Relaxed surfaces of TaZr3C4 (Cmmm)

Miller indices refer to the conventional cell with roughly a = 9.3 Å, b = 6.6 Å, c = 3.3 Å. A slab's termination, or an adsorbate's site, needn't be the most stable one. Unless it was free, the lattice is the bulk crystal's, which may come from another functional.

A (021) slab (16 C, 4 Ta and 12 Zr atoms), relaxed in RPBE:
32
Lattice="6.5965 0 0 0.0096 6.5965 0 0 0 22.0925" pbc="T T F"
C 6.558 3.348 7.523
C 3.357 6.554 7.523
C 6.563 6.553 7.522
Zr 1.659 1.657 7.635
Zr 4.952 1.656 7.602
C 3.347 3.342 7.585
Zr 1.663 4.95 7.602
Ta 4.959 4.952 7.746
C 4.933 4.926 9.828
Zr 0.019 0.019 9.911
Zr 3.298 0.016 9.903
C 1.691 1.688 9.898
C 4.922 1.69 9.854
Zr 0.021 3.298 9.903
Ta 3.296 3.292 9.901
C 1.698 4.919 9.854
C 3.274 0.046 12.238
Ta 1.676 1.673 12.191
Zr 4.951 1.667 12.189
C 0.051 3.274 12.238
C 3.281 3.277 12.195
Zr 1.674 4.949 12.189
Zr 4.953 4.946 12.182
C 0.039 0.039 12.264
Ta 0.013 0.013 14.346
Zr 3.309 0.015 14.49
C 1.625 1.623 14.508
Zr 0.02 3.309 14.49
Zr 3.313 3.308 14.458
C 5.01 1.617 14.569
C 1.625 5.008 14.569
C 5.016 5.008 14.571

A (021) slab with H added as an adsorbate (16 C, 1 H, 4 Ta and 12 Zr atoms), relaxed in RPBE with the first 16 atoms held:
33
Lattice="6.5965 0 0 0.0096 6.5965 0 0 0 22.0925" pbc="T T F"
C 3.347 3.342 6.335
C 6.558 3.348 6.273
C 3.357 6.554 6.273
C 6.563 6.553 6.272
Zr 1.659 1.657 6.385
Zr 4.952 1.656 6.352
Zr 1.663 4.95 6.352
Ta 4.959 4.952 6.496
C 1.691 1.688 8.648
C 4.922 1.69 8.604
C 1.698 4.919 8.604
C 4.933 4.926 8.578
Zr 0.019 0.019 8.661
Zr 3.298 0.016 8.653
Zr 0.021 3.298 8.653
Ta 3.296 3.292 8.651
Ta 1.678 1.675 10.911
Zr 4.952 1.669 10.931
C 3.287 3.282 10.94
Zr 1.676 4.949 10.931
Zr 4.952 4.944 10.942
C 0.039 0.038 11.018
C 3.281 0.043 10.993
C 0.048 3.281 10.993
Ta 0.064 0.063 13.082
Zr 3.289 0.041 13.213
Zr 0.047 3.287 13.213
Zr 3.285 3.278 13.183
C 1.632 1.628 13.273
C 5.022 1.625 13.31
C 1.634 5.017 13.31
C 5.02 5.011 13.373
H 4.834 4.847 14.476
